Relaxed surfaces of NiGeO3 (R-3)

Miller indices refer to the conventional cell with roughly a = 4.9 Å, c = 13.7 Å. A slab's termination, or an adsorbate's site, needn't be the most stable one. Unless it was free, the lattice is the bulk crystal's, which may come from another functional.

A (0001) slab (8 Ge, 8 Ni and 24 O atoms), relaxed in r2SCAN+U:
40
Lattice="4.9288 0 0 -2.4644 4.2685 0 0 0 31.6975" pbc="T T F"
Ni 0 0 7.424
O 3.117 0.031 7.917
O 0.933 1.553 7.917
O 3.343 2.684 7.917
Ge 0 2.846 8.859
Ge 2.464 1.423 9.056
O -0.848 1.581 10.029
O 1.52 2.744 10.029
O -0.671 4.213 10.029
Ni 0 0 10.968
Ni 0 2.846 11.58
O 3.43 0.09 12.505
O 0.827 1.253 12.505
O 3.136 2.926 12.505
Ge 2.464 1.423 13.372
Ge 0 0 13.747
O 1.636 0.172 14.616
O 3.962 1.331 14.616
O 1.795 2.766 14.616
Ni 0 2.846 15.55
Ni 2.464 1.423 16.147
O 0.669 1.502 17.082
O -1.498 2.938 17.082
O 0.829 4.097 17.082
Ge 0 0 17.951
Ge 0 2.846 18.326
O -0.671 1.343 19.193
O 1.637 3.016 19.193
O -0.966 4.179 19.193
Ni 2.464 1.423 20.117
Ni 0 0 20.729
O 3.136 0.056 21.669
O 0.945 1.525 21.669
O 3.313 2.688 21.669
Ge 0 2.846 22.641
Ge 2.464 1.423 22.838
O -0.879 1.585 23.78
O 1.531 2.715 23.78
O -0.653 4.237 23.78
Ni 0 0 24.273

A (10-17) slab (24 Ge, 24 Ni and 72 O atoms), relaxed in r2SCAN+U:
120
Lattice="4.9288 0 0 0 21.9244 0 0 0 27.1167" pbc="T T F"
O 1.456 16.759 7.119
O 4.069 17.811 7.485
Ni 4.908 19.498 7.689
Ge 0.106 16.236 8.207
O 1.814 19.39 8.152
O 0.562 14.472 8.31
Ge 2.459 17.651 8.315
O 1.457 9.806 8.826
O 4.035 20.79 8.787
O 3.324 16.021 8.965
O 4.092 10.912 9.236
Ni 4.899 12.718 9.155
Ni 2.325 14.353 9.2
O 1.618 21.864 9.249
Ni 2.471 1.609 9.453
O 0.978 17.13 9.562
Ge 2.491 20.218 9.749
O 4.297 1.448 9.909
Ge 0.116 9.283 9.926
O 1.807 12.455 9.882
Ge 2.481 10.678 10.016
O 3.165 18.472 10.02
O 0.582 7.509 10.062
Ge 0.025 21.645 10.168
O 1.555 2.873 10.526
O 3.949 13.744 10.559
O 3.33 9.042 10.651
O 0.882 20.014 10.738
Ni 4.905 5.763 10.934
Ni 2.486 16.659 10.89
Ni 0.009 18.214 10.929
O 4.084 3.963 11.025
Ni 2.331 7.368 10.973
O 1.648 14.798 11.067
O 3.437 21.07 11.2
O 0.99 10.15 11.283
Ge 0.016 2.296 11.508
Ge 2.474 13.123 11.649
O 1.802 5.449 11.665
O 0.694 0.523 11.8
O 3.138 11.421 11.787
O 4.268 16.328 11.768
Ge 2.488 3.683 11.904
Ge 4.927 14.6 11.91
O 3.923 6.75 12.321
O 1.515 17.644 12.364
O 3.328 2.034 12.46
O 0.834 12.948 12.494
Ni 2.456 9.638 12.643
Ni 2.488 0.187 12.68
Ni 4.917 11.142 12.693
Ni 0.012 20.565 12.666
O 1.624 7.787 12.835
O 0.966 3.102 12.943
O 4.128 18.706 12.869
O 3.437 13.989 12.989
Ge 2.446 6.112 13.431
Ge 0.026 17.033 13.433
O 4.241 9.307 13.522
O 1.816 20.213 13.531
O 3.113 4.4 13.585
O 0.688 15.306 13.595
Ge 4.903 7.581 13.684
Ge 2.483 18.502 13.685
O 1.492 10.625 14.127
O 0.801 5.908 14.248
O 3.963 21.511 14.174
O 3.305 16.826 14.282
Ni 2.441 2.502 14.437
Ni 0.012 13.472 14.424
Ni 4.917 4.048 14.451
Ni 2.472 14.975 14.473
O 4.094 11.666 14.623
O 1.6 0.656 14.657
O 3.414 6.97 14.753
O 1.006 17.863 14.795
Ge 0.002 10.013 15.207
Ge 2.44 20.931 15.213
O 4.235 2.166 15.316
O 0.661 8.286 15.348
O 1.79 13.192 15.329
Ge 2.455 11.491 15.468
O 3.127 19.165 15.452
Ge 4.913 0.393 15.609
O 3.939 14.463 15.833
O 1.492 3.543 15.916
O 3.28 9.815 16.05
Ni 2.598 17.245 16.144
O 0.845 20.65 16.091
Ni 4.92 6.4 16.188
Ni 2.443 7.955 16.227
Ni 0.023 18.851 16.183
O 4.047 4.6 16.378
O 1.599 15.571 16.465
O 0.979 10.869 16.558
O 3.373 21.741 16.591
Ge 4.904 2.968 16.949
O 1.764 6.141 17.096
Ge 2.448 13.936 17.101
O 4.346 17.104 17.055
O 0.632 1.241 17.208
O 3.122 12.159 17.235
Ge 4.813 15.331 17.191
Ge 2.438 4.396 17.368
O 3.951 7.483 17.555
Ni 2.458 1.081 17.664
O 3.311 2.749 17.868
Ni 2.604 10.261 17.916
O 0.836 13.701 17.88
Ni 0.03 11.896 17.962
O 1.605 8.592 18.151
O 0.894 3.824 18.33
O 3.472 14.807 18.29
Ge 2.47 6.963 18.801
O 4.367 10.142 18.807
Ge 4.822 8.377 18.91
O 3.115 5.223 18.965
Ni 0.02 5.115 19.428
O 0.86 6.803 19.632
O 3.473 7.855 19.997

A (10-14) slab (16 Ge, 16 Ni and 48 O atoms), relaxed in r2SCAN+U:
80
Lattice="4.9288 0 0 0 14.61 0 0 0 24.4304" pbc="T T F"
O 3.937 4.745 7.039
O 3.937 12.05 7.039
O 3.056 2.198 7.674
O 1.65 5.74 7.71
O 3.056 9.503 7.674
O 1.65 13.045 7.71
Ge 2.601 3.954 7.973
Ge 2.601 11.259 7.974
Ni 2.456 0.228 8.053
Ni 2.456 7.533 8.053
Ge 0.039 5.311 8.395
Ge 0.039 12.616 8.395
Ni 4.809 1.84 8.497
Ni 4.809 9.145 8.497
O 0.881 3.557 8.612
O 0.881 10.862 8.612
O 4.287 7.087 8.689
O 4.287 14.392 8.689
O 3.469 4.472 9.503
O 3.469 11.777 9.503
O 1.485 0.881 9.648
O 1.485 8.186 9.648
O 0.68 5.6 10.29
O 0.68 12.905 10.29
O 4.113 1.77 10.41
O 4.113 9.074 10.41
Ge 0.009 7.291 10.55
Ge 0.009 14.596 10.55
Ni 0.006 3.629 10.676
Ni 0.006 10.934 10.676
Ni 2.459 5.084 11.103
Ni 2.459 12.389 11.103
Ge 2.461 1.356 11.177
Ge 2.461 8.661 11.177
O 3.296 6.909 11.328
O 3.296 14.214 11.328
O 1.792 3.07 11.449
O 1.792 10.375 11.449
O 0.97 0.487 12.067
O 0.97 7.792 12.067
O 3.959 4.202 12.364
O 3.959 11.507 12.364
O 3.137 1.62 12.981
O 3.137 8.925 12.981
O 1.633 5.085 13.103
O 1.633 12.39 13.103
Ge 2.468 3.334 13.254
Ni 2.47 6.911 13.327
Ge 2.468 10.639 13.254
Ni 2.47 14.216 13.327
Ni 4.923 1.061 13.755
Ni 4.923 8.366 13.755
Ge 4.92 4.703 13.88
Ge 4.92 12.009 13.88
O 0.816 2.92 14.021
O 0.816 10.225 14.021
O 4.249 6.394 14.141
O 4.249 13.699 14.141
O 3.444 3.808 14.782
O 3.444 11.113 14.782
O 1.459 0.217 14.927
O 1.459 7.522 14.927
O 0.642 4.907 15.741
O 0.642 12.213 15.741
O 4.048 1.132 15.819
O 4.048 8.437 15.819
Ni 0.12 2.849 15.933
Ni 0.12 10.154 15.933
Ge 4.89 6.683 16.035
Ge 4.89 13.988 16.035
Ni 2.473 4.462 16.377
Ni 2.473 11.767 16.377
Ge 2.327 0.735 16.457
Ge 2.327 8.04 16.457
O 3.279 6.255 16.72
O 3.279 13.56 16.72
O 1.873 2.492 16.757
O 1.873 9.797 16.757
O 0.992 7.249 17.391
O 0.992 14.554 17.391
